Relaxed structures: Pnma Sr2Si(100) on I-42d SiO2(001)

1 cell of Sr2Si(100) on 2 of SiO2(001), with [010] along [100]; the film is strained by +2.2% and −4.6% in the plane and +0.7% along its normal. The learned potential PET-MAD placed the film on the substrate, for up to three pairs of terminations. DFT then relaxed up to 6 Å on each side of the interface, with the rest of the substrate held and the rest of the film rigid, and the same atoms of each slab alone.

The strained slab of Pnma Sr2Si(100) alone (12 Si and 24 Sr atoms), relaxed in r2SCAN+rVV10:
36
Lattice="4.8856 0 0 0 9.7713 0 0 0 38.4" pbc="T T F"
Sr 3.115 8.441 7.468
Sr 3.115 2.609 7.864
Si 0.672 0.494 8.734
Si 3.115 5.426 9.186
Sr 0.672 7.115 9.842
Sr 0.672 3.366 10.749
Sr 3.115 9.738 11.2
Sr 3.116 5.801 12.325
Si 3.115 2.748 13.118
Si 0.673 7.631 13.066
Sr 0.671 0.965 13.89
Sr 0.674 4.867 14.97
Sr 3.117 8.302 15.287
Sr 3.117 2.435 16.364
Si 0.673 0.656 17.137
Si 3.117 5.537 17.192
Sr 0.676 7.321 17.964
Sr 0.673 3.419 19.042
Sr 3.115 9.756 19.357
Sr 3.116 5.852 20.437
Si 0.673 7.631 21.212
Si 3.115 2.748 21.264
Sr 0.671 0.965 22.036
Sr 0.674 4.867 23.116
Sr 3.117 8.302 23.432
Sr 3.117 2.435 24.51
Si 0.673 0.656 25.282
Si 3.117 5.537 25.337
Sr 0.676 7.345 26.054
Sr 0.677 3.428 27.226
Sr 3.119 0.021 27.598
Sr 3.12 6.054 28.55
Si 0.678 7.738 29.233
Si 3.113 2.9 29.661
Sr 0.665 0.79 30.486
Sr 0.671 4.723 30.938
